Relaxed crystal structures

Zr2GeO6 (I41/a), relaxed in r2SCAN:
{"group": "I4_1/a", "origin": 1, "cell": {"a": 4.974, "c": 31.494}, "sites": [["Zr", "4a", 0, 0, 0], ["Zr", "4b", 0, 0, 0.5], ["Zr", "8e", 0, 0, 0.3337], ["Ge", "8e", 0, 0, 0.1653], ["O", "16f", 0.2589, 0.1793, 0.138], ["O", "16f", 0.1966, 0.7711, 0.1954], ["O", "16f", 0.3102, 0.302, 0.2201]]}

Zr2TeO7 (P21/c), relaxed in r2SCAN:
{"group": "P2_1/n", "cell": {"a": 4.887, "b": 18.091, "c": 5.655, "beta": 90.62}, "sites": [["Zr", "4e", 0.7918, 0.7489, 0.0404], ["Zr", "4e", 0.2751, 0.9092, 0.2073], ["Te", "4e", 0.7872, 0.8967, 0.709], ["O", "4e", 0.0891, 0.7967, 0.2368], ["O", "4e", 0.9883, 0.7998, 0.7323], ["O", "4e", 0.5839, 0.8512, 0.9732], ["O", "4e", 0.5168, 0.8504, 0.4936], ["O", "4e", 0.9796, 0.926, 0.4442], ["O", "4e", 0.058, 0.9283, 0.9225], ["O", "4e", 0.5914, 0.9848, 0.7446]]}

Zr2TeO6 (P21/c), relaxed in r2SCAN:
{"group": "P2_1/c", "cell": {"a": 17.428, "b": 5.226, "c": 5.267, "beta": 107.12}, "sites": [["Zr", "4e", 0.2772, 0.0453, 0.1089], ["Zr", "4e", 0.4153, 0.9563, 0.7538], ["Te", "4e", 0.108, 0.564, -0.0549], ["O", "4e", 0.3324, 0.7567, 0.4107], ["O", "4e", 0.3608, 0.2395, 0.4524], ["O", "4e", 0.4785, 0.6592, 0.6542], ["O", "4e", 0.2137, 0.3476, 0.2145], ["O", "4e", 0.176, 0.8368, 0.1257], ["O", "4e", 0.0491, 0.6506, 0.1956]]}

Zr2TeO6 (P21/c), relaxed in HSEsol:
{"group": "P2_1/c", "cell": {"a": 17.217, "b": 5.175, "c": 5.207, "beta": 107.2}, "sites": [["Zr", "4e", 0.2762, 0.0448, 0.1079], ["Zr", "4e", 0.4149, 0.9568, 0.7541], ["Te", "4e", 0.1069, 0.5632, -0.0577], ["O", "4e", 0.3318, 0.7565, 0.4112], ["O", "4e", 0.36, 0.2394, 0.4509], ["O", "4e", 0.4782, 0.6584, 0.6544], ["O", "4e", 0.2123, 0.3475, 0.2138], ["O", "4e", 0.175, 0.8359, 0.1273], ["O", "4e", 0.0482, 0.6509, 0.1948]]}

Zr2MoO7 (P21/c), relaxed in r2SCAN:
{"group": "P2_1/c", "cell": {"a": 17.778, "b": 5.346, "c": 5.122, "beta": 100}, "sites": [["Zr", "4e", 0.2859, 0.0266, 0.1982], ["Zr", "4e", 0.4199, 0.9612, 0.7797], ["Mo", "4e", 0.1342, 0.5604, 0.1332], ["O", "4e", 0.3434, 0.7437, 0.476], ["O", "4e", 0.3631, 0.2266, 0.4921], ["O", "4e", 0.478, 0.6438, 0.6786], ["O", "4e", 0.2224, 0.3776, 0.3135], ["O", "4e", 0.2017, 0.8804, 0.356], ["O", "4e", 0.0881, 0.6539, 0.4087], ["O", "4e", 0.076, 0.3413, 0.9804]]}

Zr2TeO6 (P21/c), relaxed in r2SCAN:
{"group": "P2_1/c", "cell": {"a": 16.748, "b": 5.141, "c": 5.126, "beta": 89.67}, "sites": [["Zr", "4e", 0.0761, 0.0066, 0.2538], ["Zr", "4e", 0.2273, 0.5148, 0.2456], ["Te", "4e", 0.389, 0.0538, 0.3194], ["O", "4e", -0.0015, 0.7525, 0.4524], ["O", "4e", 0.1562, 0.2206, 0.4689], ["O", "4e", 0.1513, 0.7174, 0.5254], ["O", "4e", 0.3102, 0.1974, 0.0012], ["O", "4e", 0.2928, 0.6711, -0.0693], ["O", "4e", 0.4357, 0.1056, 0.6683]]}

Zr2TeO6 (P21/c), relaxed in r2SCAN:
{"group": "P2_1/c", "cell": {"a": 16.66, "b": 5.072, "c": 5.416, "beta": 92.78}, "sites": [["Zr", "4e", 0.0711, -0.0373, 0.2615], ["Zr", "4e", 0.2366, 0.4612, 0.1416], ["Te", "4e", 0.3901, -0.0164, 0.255], ["O", "4e", -0.0118, 0.7492, 0.4698], ["O", "4e", 0.1665, 0.2203, 0.339], ["O", "4e", 0.1404, 0.7873, 0.5666], ["O", "4e", 0.3165, 0.2016, -0.0472], ["O", "4e", 0.2894, 0.6807, -0.1921], ["O", "4e", 0.4259, -0.16, 0.5844]]}

Zr2TeO6 (P21/c), relaxed in r2SCAN:
{"group": "P2_1/c", "cell": {"a": 5.419, "b": 5.098, "c": 33.41, "beta": 95.7}, "sites": [["Zr", "4e", 0.021, 0.0286, 0.2854], ["Zr", "4e", 0.215, 0.5299, 0.3683], ["Zr", "4e", 0.282, 0.6062, 0.1318], ["Zr", "4e", 0.4792, 0.1037, 0.2145], ["Te", "4e", 0.1716, 0.0127, 0.4482], ["Te", "4e", 0.3272, 0.0544, 0.0577], ["O", "4e", 0.0093, 0.7168, 0.6666], ["O", "4e", 0.0683, 0.6201, 0.5928], ["O", "4e", 0.0728, 0.6108, 0.895], ["O", "4e", 0.1423, 0.1028, 0.5362], ["O", "4e", 0.2255, 0.1847, 0.756], ["O", "4e", 0.2459, 0.722, 0.8202], ["O", "4e", 0.2532, 0.1458, 0.6799], ["O", "4e", 0.2742, 0.6824, 0.7441], ["O", "4e", 0.3476, 0.6959, 0.4634], ["O", "4e", 0.4322, 0.2415, 0.6044], ["O", "4e", 0.4509, 0.2171, 0.908], ["O", "4e", 0.4886, 0.1517, 0.8331]]}

HgZrO3 (R-3c), relaxed in r2SCAN:
{"group": "R-3c", "cell": {"a": 5.621, "c": 14.559}, "sites": [["Hg", "6a", 0, 0, 0.25], ["Zr", "6b", 0, 0, 0], ["O", "18e", 0.3945, 0, 0.25]]}
